Relaxed point defects in Hg2CdTe3 (Cc)

Each is one defect in a periodic cell, named by the atoms that it adds and removes. Nearby atoms may have rearranged, and its site needn't be the most stable one. Unless it was free, the lattice is the bulk crystal's, which may come from another functional.

One interstitial H atom (Cd8HHg16Te24, charge +1), loosely relaxed in r2SCAN+rVV10:
49
Lattice="6.6615 -6.9181 -7.5317 6.6615 6.9181 -7.5317 9.3134 -6.9181 7.5376" pbc="T T T"
Hg 16.014 -3.448 -11.221
Hg 11.979 -1.092 -11.246
Te 10.686 -3.446 -10.382
Te 14.664 -1.132 -10.358
Te 10.646 1.178 -10.321
Hg 10.772 -3.227 -7.599
Cd 6.703 -1.116 -7.562
Hg 14.661 -5.748 -7.481
Hg 18.596 -3.413 -7.477
Cd 14.693 -1.117 -7.544
Hg 10.621 1.189 -7.485
Hg 6.724 3.441 -7.543
H 8.103 -5.705 -6.921
Te 17.348 -5.771 -6.595
Te 13.386 -3.412 -6.569
Te 13.317 1.151 -6.616
Te 9.73 -5.713 -6.453
Te 9.322 -1.113 -6.532
Te 9.351 3.5 -6.536
Cd 17.33 -5.748 -3.791
Cd 5.377 1.17 -3.751
Cd 13.345 1.178 -3.818
Hg 17.316 -10.264 -3.72
Hg 13.255 -8.074 -3.721
Hg 5.34 -3.459 -3.662
Hg 13.28 -3.424 -3.742
Hg 9.341 -1.122 -3.682
Cd 9.369 -5.739 -3.596
Te 12.017 -10.397 -2.783
Te 15.959 -8.005 -2.822
Te 15.967 -3.489 -2.816
Te 8.015 -3.433 -2.79
Te 4.006 -1.112 -2.842
Te 12.022 -1.097 -2.812
Te 8.011 1.178 -2.782
Te 12.036 -5.738 -2.746
Hg 15.279 -12.627 -0.234
Cd 4.089 -1.241 -0.054
Cd 11.998 -1.164 0.003
Hg 12.027 -5.721 0.094
Hg 8.002 -3.462 0.051
Te 14.628 -10.263 1.013
Te 10.666 -8.017 0.976
Te 14.701 -5.752 0.977
Te 10.67 -3.431 0.977
Te 14.66 -1.196 0.975
Te 6.701 -1.142 0.977
Hg 10.631 -8.139 3.811
Te 9.361 -5.737 4.639

One interstitial H atom (Cd8HHg16Te24, charge -1), relaxed in r2SCAN+rVV10:
49
Lattice="6.6615 -6.9181 -7.5317 6.6615 6.9181 -7.5317 9.3134 -6.9181 7.5376" pbc="T T T"
Hg 11.953 -1.077 -11.328
Te 10.732 -3.448 -10.435
Te 10.701 1.257 -10.407
Te 14.608 -1.155 -10.324
Hg 10.674 -3.349 -7.596
Hg 10.641 1.184 -7.582
Hg 14.637 -5.75 -7.491
Cd 6.729 -1.122 -7.545
Cd 14.636 -1.111 -7.506
Te 9.154 -5.571 -6.864
Te 17.344 -5.734 -6.614
Te 13.326 -3.432 -6.584
Te 13.319 1.213 -6.634
Te 9.245 3.419 -6.606
Te 9.359 -1.098 -6.547
H 10.641 -7.843 -4.886
Cd 9.709 -6.315 -4.156
Hg 13.391 -8.047 -3.779
Cd 17.358 -5.717 -3.792
Cd 13.289 1.237 -3.817
Hg 9.224 3.425 -3.763
Hg 17.353 -10.361 -3.745
Hg 13.322 -3.387 -3.733
Hg 5.464 -3.282 -3.651
Hg 9.237 -1.302 -3.67
Cd 5.327 1.071 -3.74
Te 8.167 -3.791 -3.013
Te 11.958 -10.319 -2.851
Te 16.019 -3.42 -2.851
Te 11.979 -1.074 -2.857
Te 16.068 -8.03 -2.82
Te 12.117 -5.724 -2.762
Te 8 1.079 -2.8
Te 4.089 -1.131 -2.519
Hg 8.07 -3.504 -0.241
Hg 15.752 -12.486 -0.128
Hg 11.925 -10.29 -0.021
Hg 15.894 -3.451 -0.021
Cd 12.027 -1.114 -0.038
Hg 11.957 -5.729 0.069
Cd 3.998 -1.074 0.692
Te 10.674 -3.388 0.932
Te 6.821 -1.229 0.904
Te 14.681 -1.072 0.898
Te 14.576 -10.229 0.995
Te 10.625 -8.02 1.015
Te 14.651 -5.78 0.971
Hg 10.855 -8.062 3.884
Te 9.306 -5.759 4.6

One interstitial Ag atom (AgCd8Hg16Te24, charge +1), relaxed in r2SCAN+rVV10:
49
Lattice="6.6615 -6.9181 -7.5317 6.6615 6.9181 -7.5317 9.3134 -6.9181 7.5376" pbc="T T T"
Hg 11.982 -1.204 -11.276
Hg 15.971 -3.447 -11.222
Te 10.659 -3.493 -10.364
Te 14.652 -1.121 -10.365
Te 10.692 1.157 -10.405
Hg 18.722 -3.662 -7.598
Hg 10.318 1.171 -7.635
Hg 14.546 -5.747 -7.546
Hg 10.673 -3.454 -7.54
Cd 14.63 -1.142 -7.548
Hg 6.635 -5.762 -7.256
Te 13.181 1.153 -6.662
Te 9.363 -5.78 -6.623
Te 17.242 -5.795 -6.597
Te 13.319 -3.429 -6.568
Te 9.31 -1.191 -6.571
Te 9.308 3.516 -6.55
Hg 13.285 -8.025 -3.759
Cd 9.328 -5.767 -3.811
Cd 17.35 -5.76 -3.782
Cd 5.343 1.158 -3.812
Cd 13.321 1.167 -3.807
Hg 17.294 -10.35 -3.697
Hg 13.309 -3.476 -3.728
Hg 5.328 -3.401 -3.712
Hg 9.296 -1.15 -3.722
Te 12.007 -10.371 -2.864
Te 15.968 -8.032 -2.852
Te 3.975 -1.107 -2.859
Te 11.997 -1.132 -2.874
Te 11.957 -5.752 -2.806
Te 8.008 -3.481 -2.835
Te 15.982 -3.492 -2.826
Te 7.981 1.159 -2.834
Cd 4.004 -1.17 -0.054
Cd 12.009 -1.058 -0.08
Cd 15.998 -8.055 -0.047
Hg 11.958 -5.781 0.026
Hg 15.973 -3.483 0.003
Hg 7.962 -3.45 -0.008
Te 10.682 -8.176 0.906
Te 14.638 -5.786 0.918
Te 10.682 -3.387 0.938
Te 6.644 -1.158 0.941
Te 14.622 -1.195 0.95
Te 14.654 -10.314 0.969
Ag 9.231 -5.811 1.871
Hg 10.599 -8.095 3.791
Te 9.306 -5.76 4.812

One interstitial Zn atom (Cd8Hg16Te24Zn, charge +2), relaxed in r2SCAN+rVV10:
49
Lattice="6.6615 -6.9181 -7.5317 6.6615 6.9181 -7.5317 9.3134 -6.9181 7.5376" pbc="T T T"
Hg 11.963 -1.173 -11.231
Hg 15.808 -3.458 -11.057
Te 10.694 -3.494 -10.363
Te 10.688 1.182 -10.4
Te 14.645 -1.051 -10.326
Hg 6.678 -5.772 -7.552
Hg 14.643 -5.579 -7.561
Hg 10.629 -3.48 -7.554
Cd 6.711 -1.164 -7.586
Hg 10.506 1.115 -7.61
Cd 14.626 -1.168 -7.518
Hg 18.6 -3.469 -7.136
Te 17.294 -5.861 -6.624
Te 9.342 -5.785 -6.615
Te 9.337 -1.187 -6.579
Te 13.265 1.247 -6.596
Te 13.274 -3.414 -6.521
Te 9.343 3.486 -6.502
Cd 9.386 -5.755 -3.818
Cd 17.358 -5.812 -3.804
Hg 5.34 -3.443 -3.815
Hg 9.394 -1.241 -3.76
Cd 5.359 1.15 -3.769
Hg 13.425 -3.462 -3.679
Cd 13.377 1.118 -3.741
Hg 13.375 -7.992 -3.635
Te 8.001 -3.498 -2.878
Te 16.1 -3.48 -2.854
Te 4.026 -1.154 -2.877
Te 11.983 -10.39 -2.837
Te 16.043 -8.091 -2.848
Te 12.008 -5.727 -2.819
Te 12.043 -1.161 -2.844
Te 8.005 1.033 -2.814
Hg 8.163 -3.464 -0.093
Hg 15.685 -3.462 -0.101
Cd 3.978 -1.127 -0.09
Hg 12.034 -5.749 0.004
Cd 12.08 -1.171 -0.044
Te 14.677 -10.37 0.895
Te 10.629 -8.008 0.931
Te 10.743 -3.44 0.95
Te 14.694 -5.828 0.954
Te 6.656 -1.239 0.967
Te 14.696 -1.121 0.993
Zn 5.207 -3.38 1.989
Hg 10.669 -8.03 3.774
Hg 10.69 -3.484 3.768
Te 9.351 -5.754 4.703

One interstitial O atom (Cd8Hg16OTe24, charge -2), loosely relaxed in r2SCAN+rVV10:
49
Lattice="6.6615 -6.9181 -7.5317 6.6615 6.9181 -7.5317 9.3134 -6.9181 7.5376" pbc="T T T"
Hg 16.248 -2.989 -11.512
Hg 11.907 -1.13 -11.321
Te 10.66 -3.48 -10.429
Te 10.665 1.226 -10.432
Te 14.522 -1.108 -10.252
Hg 14.689 -5.71 -7.699
Hg 10.677 -3.367 -7.595
Cd 6.769 -1.133 -7.626
Hg 10.634 1.109 -7.604
Cd 14.619 -1.146 -7.444
Te 9.223 -5.621 -6.804
Te 9.246 3.379 -6.745
Te 17.328 -5.776 -6.56
Te 13.324 -3.484 -6.565
Te 13.316 1.214 -6.619
Te 9.353 -1.137 -6.524
O 10.681 -7.999 -4.809
Cd 9.649 -6.216 -4.051
Hg 12.885 -8.056 -4.002
Cd 13.328 1.15 -3.803
Cd 17.284 -5.805 -3.723
Hg 13.311 -3.372 -3.716
Cd 5.44 1.109 -3.678
Hg 17.235 -10.248 -3.641
Hg 5.467 -3.325 -3.64
Hg 9.072 -1.158 -3.576
Te 8.178 -3.734 -2.992
Te 8.145 1.393 -2.956
Te 15.798 -8.007 -2.865
Te 16.016 -3.416 -2.867
Te 11.917 -1.092 -2.858
Te 12.082 -10.444 -2.701
Te 12.099 -5.661 -2.68
Te 4.121 -1.116 -2.579
Hg 8.128 -3.522 -0.2
Hg 15.836 -12.563 -0.081
Hg 15.863 -3.528 -0.031
Cd 12.02 -1.126 -0.043
Hg 12 -10.37 0.123
Hg 11.991 -5.726 0.13
Cd 4.049 -1.118 0.489
Te 6.889 -1.179 0.762
Te 14.677 -1.126 0.901
Te 14.673 -10.259 1.018
Te 10.646 -8.05 1.001
Te 14.674 -5.844 1.023
Te 10.702 -3.401 1.005
Hg 10.865 -8.066 3.86
Te 9.341 -5.781 4.627

One interstitial O atom (Cd8Hg16OTe24), loosely relaxed in r2SCAN+rVV10:
49
Lattice="6.6615 -6.9181 -7.5317 6.6615 6.9181 -7.5317 9.3134 -6.9181 7.5376" pbc="T T T"
Hg 16.032 -3.396 -11.278
Hg 11.979 -1.144 -11.299
Te 10.672 -3.47 -10.442
Te 14.627 -1.171 -10.307
Te 10.693 1.147 -10.321
Hg 10.665 -3.408 -7.62
Cd 6.739 -1.16 -7.591
Hg 14.649 -5.738 -7.511
Hg 18.657 -3.481 -7.498
Cd 14.649 -1.228 -7.497
Hg 10.67 1.157 -7.458
Hg 6.675 3.423 -7.547
Hg 6.697 -5.813 -7.439
Te 9.494 -5.902 -7.067
Te 17.337 -5.798 -6.595
Te 9.363 -1.171 -6.568
Te 13.367 1.121 -6.591
Te 9.351 3.479 -6.593
Te 13.29 -3.487 -6.533
O 10.146 -6.23 -5.298
Hg 5.355 -3.538 -3.858
Hg 17.266 -10.351 -3.752
Cd 17.375 -5.795 -3.779
Cd 13.371 1.151 -3.777
Hg 13.204 -8.033 -3.735
Hg 13.325 -3.485 -3.698
Hg 9.33 -1.168 -3.713
Cd 5.418 1.161 -3.741
Cd 9.362 -5.737 -3.39
Te 4.045 -1.194 -3.03
Te 15.957 -8.04 -2.859
Te 12.027 -10.407 -2.812
Te 16.025 -3.505 -2.831
Te 7.971 -3.433 -2.772
Te 12.024 -1.137 -2.834
Te 8.063 1.18 -2.811
Te 12.071 -5.744 -2.636
Cd 4.166 -1.393 -0.259
Cd 12.011 -1.165 -0.023
Hg 8.005 -3.44 0.094
Hg 12.057 -5.793 0.176
Te 14.705 -10.381 0.872
Te 14.665 -1.194 0.939
Te 10.66 -8.099 0.954
Te 14.748 -5.811 0.985
Te 10.694 -3.459 0.952
Te 6.674 -1.135 0.969
Hg 10.597 -8.08 3.786
Te 9.356 -5.765 4.742

One interstitial O atom (Cd8Hg16OTe24, charge -1, atomic moments summing to 0.8 μB), loosely relaxed in r2SCAN+rVV10:
49
Lattice="6.6615 -6.9181 -7.5317 6.6615 6.9181 -7.5317 9.3134 -6.9181 7.5376" pbc="T T T"
Hg 12.078 -1.091 -11.105
Te 14.794 -1.33 -10.493
Te 10.647 -3.473 -10.415
Te 10.71 1.161 -10.101
Cd 14.754 -1.213 -7.708
Hg 10.651 -3.562 -7.591
Hg 14.563 -5.759 -7.41
Hg 18.631 -3.441 -7.367
Hg 10.71 1.168 -7.149
Te 9.276 -1.265 -6.729
Te 9.273 3.593 -6.73
Te 9.294 -5.805 -6.593
Te 13.307 -3.387 -6.588
Te 17.289 -5.776 -6.519
O 10.729 1.165 -4.87
Hg 9.566 -0.749 -3.951
Cd 12.785 1.173 -3.997
Hg 9.581 3.083 -3.954
Hg 13.324 -8.021 -3.766
Hg 13.33 -3.514 -3.754
Cd 5.299 1.148 -3.838
Cd 9.207 -5.771 -3.728
Cd 17.43 -5.756 -3.694
Hg 5.432 -3.523 -3.593
Te 8.147 -3.276 -2.982
Te 3.971 -1.148 -2.904
Te 16.001 -8.044 -2.844
Te 11.926 -5.767 -2.834
Te 15.998 -3.48 -2.822
Te 12.06 -10.271 -2.664
Te 12.064 -1.241 -2.691
Te 7.896 1.167 -2.727
Hg 8.094 -3.442 -0.203
Hg 15.939 -12.677 -0.066
Cd 4.045 -1.085 -0.1
Cd 15.908 -8.152 -0.027
Hg 11.96 -5.755 0.011
Hg 15.874 -3.373 0.018
Cd 11.988 -1.164 0.11
Te 6.874 -5.783 0.779
Te 14.665 -5.783 0.891
Te 6.669 -1.233 0.933
Te 10.648 -8.039 1.024
Te 10.661 -3.466 1.022
Te 14.649 -10.422 1.067
Te 14.632 -1.086 1.077
Hg 10.528 -7.953 3.905
Hg 10.562 -3.57 3.892
Te 9.021 -5.751 4.665

One interstitial Cl atom (Cd8ClHg16Te24, charge +1), loosely relaxed in r2SCAN+rVV10:
49
Lattice="6.6615 -6.9181 -7.5317 6.6615 6.9181 -7.5317 9.3134 -6.9181 7.5376" pbc="T T T"
Hg 15.927 -3.378 -11.279
Hg 12.105 -1.029 -11.294
Te 10.596 1.166 -10.459
Te 10.974 -3.416 -10.355
Te 14.754 -1.01 -10.373
Hg 10.395 1.172 -7.664
Hg 14.626 -5.762 -7.594
Hg 10.693 -3.441 -7.53
Cd 14.641 -1.103 -7.542
Hg 6.67 3.432 -7.542
Hg 18.523 -3.407 -7.412
Te 9.281 -5.77 -6.779
Te 13.106 1.136 -6.782
Te 17.289 -5.796 -6.647
Te 13.365 -3.44 -6.639
Te 9.311 -1.185 -6.601
Te 9.313 3.52 -6.595
Cd 12.567 1.177 -3.999
Cd 9.519 -5.766 -3.95
Cd 5.428 1.152 -3.894
Hg 17.686 -10.165 -3.756
Hg 13.356 -8.134 -3.826
Cd 17.243 -5.775 -3.846
Hg 5.488 -3.586 -3.779
Hg 13.382 -3.421 -3.834
Hg 9.241 -1.221 -3.753
Te 16.019 -8.108 -2.864
Te 12.111 -5.767 -2.89
Te 8.052 1.16 -2.883
Te 11.932 -10.298 -2.755
Te 8.113 -3.596 -2.83
Te 16.02 -3.449 -2.838
Te 4.315 -1.208 -2.842
Te 11.938 -1.228 -2.82
Cd 16.009 -8.073 -0.059
Hg 11.936 -5.751 -0.064
Hg 7.932 -3.51 0.021
Cd 4.039 -1.158 -0.042
Cd 11.912 -1.207 0
Hg 15.697 -12.683 0.22
Te 14.631 -5.794 0.847
Te 14.58 -10.282 0.939
Te 6.688 -1.155 0.9
Te 14.574 -1.242 0.947
Te 10.619 -7.997 1.015
Te 10.617 -3.498 0.977
Cl 8.528 -5.769 3.247
Hg 10.998 -8.294 3.829
Te 10.154 -5.759 5.097

One interstitial Cl atom (Cd8ClHg16Te24, atomic moments summing to 0.7 μB), loosely relaxed in r2SCAN+rVV10:
49
Lattice="6.6615 -6.9181 -7.5317 6.6615 6.9181 -7.5317 9.3134 -6.9181 7.5376" pbc="T T T"
Hg 15.93 -3.404 -11.318
Hg 12.132 -1.036 -11.293
Te 10.573 1.167 -10.54
Te 10.928 -3.366 -10.352
Te 14.769 -1.048 -10.348
Hg 10.324 1.165 -7.755
Hg 14.603 -5.756 -7.576
Hg 10.651 -3.527 -7.52
Hg 18.548 -3.412 -7.482
Cd 14.617 -1.08 -7.517
Te 12.998 1.132 -6.894
Te 17.283 -5.791 -6.684
Te 13.344 -3.43 -6.631
Te 9.301 -1.198 -6.63
Te 9.306 3.526 -6.627
Te 9.319 -5.791 -6.541
Cd 12.769 1.162 -4.063
Cd 17.215 -5.768 -3.889
Hg 17.563 -10.194 -3.758
Hg 13.314 -8.122 -3.806
Cd 9.585 -5.764 -3.771
Hg 5.506 -3.576 -3.79
Hg 13.348 -3.408 -3.822
Hg 9.233 -1.21 -3.788
Cd 5.385 1.163 -3.794
Te 11.934 -1.186 -2.851
Te 8.039 1.159 -2.87
Te 11.943 -10.352 -2.809
Te 15.99 -8.079 -2.849
Te 12.174 -5.757 -2.766
Te 8.117 -3.567 -2.799
Te 15.996 -3.466 -2.823
Te 4.276 -1.245 -2.85
Hg 15.751 -12.68 0.017
Cd 15.977 -8.088 -0.034
Hg 15.954 -3.457 0.021
Cd 11.938 -1.195 -0.033
Cd 4.018 -1.107 -0.043
Hg 11.966 -5.747 0.074
Hg 7.903 -3.537 0.058
Te 14.588 -10.337 0.921
Te 14.663 -5.788 0.929
Te 6.672 -1.157 0.913
Te 14.587 -1.181 0.939
Te 10.62 -8.039 0.991
Te 10.611 -3.454 0.961
Cl 8.576 -5.787 3.065
Hg 10.885 -8.262 3.816
Te 10.485 -5.761 5.176

One interstitial Cl atom (Cd16ClHg32Te48, charge -1), relaxed in r2SCAN+rVV10:
97
Lattice="-15.9749 0 -0.0059 -7.9874 13.8361 -0.0029 5.3355 0 -15.0663" pbc="T T T"
Hg -6.64 3.432 -15.05
Cd -2.687 5.776 -15.067
Hg -14.668 8.062 -15.064
Hg -6.568 8.073 -15.052
Cd -14.636 12.688 -15.071
Cd -6.661 12.703 -15.067
Te -7.995 1.133 -14.117
Te 0.044 1.192 -14.118
Te -11.928 3.533 -14.146
Te -3.971 3.46 -14.132
Te -7.919 5.702 -14.065
Te -0.024 5.753 -14.136
Te -3.92 8.105 -14.082
Te -15.974 10.395 -14.135
Te -7.988 10.435 -14.129
Te -3.994 12.71 -14.144
Te -11.992 12.759 -14.101
Te -12.087 8.09 -14.017
Hg -7.977 10.401 -11.356
Cd -8.005 1.149 -11.302
Cd -0.02 1.172 -11.301
Hg -11.972 3.474 -11.333
Hg -3.977 3.494 -11.318
Hg -7.963 5.741 -11.289
Hg 0.03 5.784 -11.325
Cd -3.977 8.077 -11.268
Hg -15.953 10.38 -11.324
Hg -11.964 12.708 -11.28
Hg -3.965 12.658 -11.329
Cd -12.023 8.083 -11.229
Te 2.668 1.146 -10.418
Te -5.333 1.188 -10.38
Te -1.323 3.481 -10.356
Te -9.314 8.078 -10.395
Te -5.327 10.378 -10.36
Te -9.323 3.446 -10.345
Te -13.316 5.757 -10.312
Te -5.31 5.784 -10.328
Te -1.311 8.081 -10.35
Te -13.315 10.415 -10.317
Te -17.3 12.683 -10.341
Te -9.306 12.703 -10.341
Hg -13.27 1.114 -7.622
Hg -5.301 1.185 -7.575
Hg -9.32 8.075 -7.592
Hg -5.334 10.366 -7.55
Hg -9.319 3.436 -7.534
Hg -1.323 3.487 -7.53
Cd -13.332 5.769 -7.495
Cd -5.369 5.788 -7.522
Hg -17.235 8.075 -7.533
Hg -13.327 10.38 -7.496
Cd -17.315 12.679 -7.522
Cd -9.317 12.739 -7.533
Te -14.621 3.412 -6.652
Te -2.693 5.79 -6.653
Te -10.652 1.141 -6.566
Te -2.665 1.18 -6.569
Te -6.659 3.468 -6.587
Te -10.643 5.762 -6.63
Te -6.677 8.082 -6.565
Te -18.648 10.369 -6.627
Te -10.631 10.41 -6.649
Te -14.64 12.726 -6.627
Te -6.652 12.687 -6.61
Te -14.621 8.073 -6.508
Hg -14.638 3.335 -3.842
Hg -6.669 3.464 -3.766
Hg -2.733 5.738 -3.845
Hg -10.609 5.792 -3.818
Hg -18.65 10.409 -3.813
Hg -10.598 10.376 -3.846
Hg -6.637 12.674 -3.792
Hg -14.651 12.757 -3.814
Cd -2.701 1.128 -3.747
Cd -10.703 1.193 -3.744
Cd -6.627 8.067 -3.744
Cd -14.675 8.024 -3.647
Te -16.068 5.579 -2.98
Te -11.867 8.093 -2.882
Te -16.026 10.501 -2.898
Te -0.034 1.096 -2.829
Te -8.03 1.19 -2.836
Te -4.023 3.439 -2.829
Te -11.996 3.499 -2.825
Te -7.969 5.775 -2.812
Te -3.975 8.079 -2.827
Te -7.96 10.377 -2.841
Te -19.98 12.707 -2.817
Te -11.991 12.659 -2.831
Cl -14.702 8.002 -1.018
Cd -15.946 5.858 -0.111
Hg -15.988 1.194 -0.013
Hg -7.93 1.175 -0.023
Hg -3.936 3.497 -0.01
Hg -16.093 10.421 -0.02
Hg -7.98 10.429 -0.034

One interstitial C atom (CCd8Hg16Te24, charge +2), loosely relaxed in r2SCAN+rVV10:
49
Lattice="6.6615 -6.9181 -7.5317 6.6615 6.9181 -7.5317 9.3134 -6.9181 7.5376" pbc="T T T"
Hg 11.941 -1.07 -11.065
Hg 15.423 -3.756 -10.929
Te 10.755 -3.511 -10.377
Te 14.665 -1.165 -10.353
Te 10.666 1.258 -10.303
Hg 14.741 -5.339 -7.604
Hg 10.465 -3.405 -7.57
Cd 6.73 -1.175 -7.505
Cd 14.57 -1.206 -7.54
Hg 10.574 1.379 -7.427
Hg 18.589 -3.438 -6.998
Te 9.33 -5.801 -6.686
Te 13.307 1.105 -6.652
Te 17.303 -5.868 -6.621
Te 9.369 -1.064 -6.573
Te 13.173 -3.413 -6.511
Te 9.701 3.751 -6.226
Cd 9.473 -5.941 -3.882
Hg 5.497 -3.561 -3.884
Cd 13.262 1.316 -3.859
Cd 17.371 -5.808 -3.784
Hg 9.573 -1.531 -3.829
Cd 5.372 1.12 -3.775
Hg 13.442 -3.382 -3.664
Te 11.799 -10.15 -3.274
Hg 13.656 -7.934 -3.163
Te 3.986 -1.235 -3.165
Te 16.138 -3.44 -2.877
Te 16.318 -8.191 -2.778
Te 12.073 -5.698 -2.834
Te 8.083 -3.657 -2.828
Te 12.125 -1.055 -2.806
Te 7.951 0.652 -2.695
Cd 3.972 -0.989 -0.439
Hg 15.501 -3.363 -0.192
Hg 16.002 -12.773 -0.097
Hg 12.055 -5.648 -0.008
Hg 7.786 -3.373 0.015
Cd 12.08 -1.231 -0.005
Te 14.681 -10.43 0.809
Te 10.618 -7.976 0.792
Te 10.571 -3.432 0.842
Te 14.74 -5.777 0.925
Te 14.673 -1.092 1.09
Te 6.231 -1.434 1.3
C 4.633 -2.292 2.412
Hg 10.547 -7.935 3.63
Hg 10.824 -3.648 3.6
Te 9.26 -5.712 4.642

One interstitial C atom (CCd8Hg16Te24, charge +4), relaxed in r2SCAN+rVV10:
49
Lattice="6.6615 -6.9181 -7.5317 6.6615 6.9181 -7.5317 9.3134 -6.9181 7.5376" pbc="T T T"
Hg 11.933 -1.21 -11.337
Hg 16.092 -3.426 -11.161
Te 14.65 -1.109 -10.515
Te 10.673 1.13 -10.452
Te 10.675 -3.48 -10.398
Hg 14.865 -5.313 -7.844
Cd 14.86 -1.518 -7.8
Hg 10.262 0.648 -7.798
Hg 10.725 -3.455 -7.64
Hg 18.467 -3.42 -7.066
Te 17.27 -5.91 -6.589
Te 9.912 3.415 -6.609
Te 9.179 -5.537 -6.543
Te 13.314 -3.439 -6.525
Te 9.207 -1.4 -6.441
Cd 17.307 -5.862 -3.777
Cd 5.316 1.177 -3.83
Hg 17.306 -10.363 -3.69
Cd 9.356 -5.69 -3.747
Hg 13.537 -3.483 -3.652
Hg 5.216 -3.37 -3.654
Cd 13.224 1.251 -3.729
Hg 9.396 -1.252 -3.556
Hg 13.196 -8.2 -3.512
Te 8.01 1.129 -3.01
Te 15.925 -8.096 -2.884
Te 12.035 -5.739 -2.947
Te 12.093 -1.18 -2.929
Te 7.916 -3.482 -2.787
Te 16.186 -3.47 -2.82
Te 3.97 -1.048 -2.817
Te 11.957 -10.436 -2.517
Hg 12.075 -5.84 -0.158
Hg 15.862 -12.515 -0.079
Cd 15.972 -8.192 -0.094
Hg 8.615 -3.529 -0.135
Hg 15.454 -3.484 -0.142
Cd 12.14 -1.099 -0.129
Cd 3.767 -0.776 -0.06
Te 14.71 -5.897 0.911
Te 6.379 -5.301 0.895
C 5.328 -3.502 0.92
Te 14.758 -1.064 0.925
Te 14.547 -10.327 1.049
Te 10.584 -7.9 1.027
Te 11.04 -3.455 1.01
Te 6.374 -1.714 0.981
Hg 10.601 -7.938 3.893
Te 9.227 -5.679 4.663

One interstitial C atom (CCd8Hg16Te24), loosely relaxed in r2SCAN+rVV10:
49
Lattice="6.6615 -6.9181 -7.5317 6.6615 6.9181 -7.5317 9.3134 -6.9181 7.5376" pbc="T T T"
Hg 12.001 -1.117 -11.389
Te 14.724 -1.085 -10.451
Te 10.823 -3.446 -10.359
Te 10.74 1.158 -10.319
Hg 14.689 -5.887 -7.574
Hg 18.506 -3.524 -7.559
Cd 14.83 -1.07 -7.615
Hg 6.919 -5.633 -7.517
Hg 11.137 -2.881 -7.549
Hg 10.318 0.742 -7.458
Hg 6.834 3.543 -7.512
C 9.876 -1.279 -6.937
Te 9.605 -5.528 -6.768
Te 9.496 3.363 -6.697
Te 17.358 -5.879 -6.611
Te 13.663 -3.457 -6.613
Te 13.221 1.018 -6.644
Te 8.243 -1.854 -5.916
Cd 9.394 -5.74 -3.987
Cd 13.388 1.174 -3.86
Hg 9.419 3.575 -3.888
Cd 17.442 -5.724 -3.789
Hg 5.343 -3.45 -3.799
Hg 13.41 -3.513 -3.791
Cd 5.397 1.138 -3.835
Hg 17.46 -10.364 -3.665
Hg 13.386 -8.057 -3.716
Hg 9.312 -1.191 -3.081
Te 12.051 -10.39 -2.858
Te 12.001 -5.746 -2.858
Te 12.086 -1.161 -2.878
Te 4.052 -1.124 -2.873
Te 8.06 1.262 -2.865
Te 16.069 -8.014 -2.814
Te 16.071 -3.454 -2.833
Te 7.992 -3.618 -2.671
Cd 15.423 -7.864 -0.1
Cd 12.17 -1.168 -0.057
Hg 11.775 -5.56 -0.043
Cd 3.977 -1.091 -0.043
Hg 7.864 -3.551 0.192
Te 14.545 -10.419 0.882
Te 10.776 -8.011 0.918
Te 14.489 -5.491 0.911
Te 14.818 -1.043 0.874
Te 10.599 -3.278 1.002
Te 6.628 -1.158 0.964
Hg 10.657 -8.03 3.763
Te 9.363 -5.717 4.69

One interstitial C atom (CCd8Hg16Te24, charge -2), relaxed in r2SCAN+rVV10:
49
Lattice="6.6615 -6.9181 -7.5317 6.6615 6.9181 -7.5317 9.3134 -6.9181 7.5376" pbc="T T T"
Hg 12.17 -0.865 -11.588
Te 14.725 -1.146 -10.346
Te 10.731 1.127 -10.245
Hg 10.474 -2.26 -8.988
Cd 6.703 -1.196 -7.557
Hg 18.588 -3.655 -7.496
Hg 6.721 3.242 -7.546
Hg 7.054 -5.611 -7.4
Cd 14.58 -1.204 -7.45
C 10.695 -1.387 -7.062
Hg 10.854 0.789 -7.084
Te 9.69 -5.686 -6.697
Te 17.335 -5.961 -6.607
Te 12.439 -2.803 -6.557
Te 9.415 3.158 -6.586
Hg 14.517 -4.91 -6.402
Te 8.913 -2.011 -6.031
Cd 9.396 -5.78 -3.891
Hg 13.263 -8.119 -3.847
Cd 17.47 -5.793 -3.824
Hg 5.38 -3.536 -3.774
Hg 13.285 -3.373 -3.834
Hg 9.179 3.297 -3.761
Te 4.013 3.405 -3.759
Cd 5.525 0.974 -3.66
Cd 13.377 1.159 -3.649
Hg 9.099 -0.836 -3.503
Te 15.995 -3.534 -2.866
Te 11.949 -10.39 -2.816
Te 16.02 -8.061 -2.838
Te 12.052 -5.749 -2.816
Te 8.026 -3.527 -2.781
Te 4.031 -1.245 -2.757
Te 11.929 -1.073 -2.78
Te 7.914 1.31 -2.264
Hg 11.882 -5.812 0.03
Hg 7.855 -3.239 -0.005
Cd 12.252 -1.145 0.018
Cd 3.997 -1.311 0.142
Te 10.648 -3.383 0.728
Te 14.969 -1.138 0.711
Te 14.618 -10.437 0.914
Te 10.633 -8.193 0.935
Te 6.698 -0.93 0.906
Te 14.623 -5.907 0.988
Te 6.962 -5.65 1.084
Hg 10.387 -3.494 3.515
Hg 10.668 -8.101 3.788
Te 9.403 -5.769 4.775
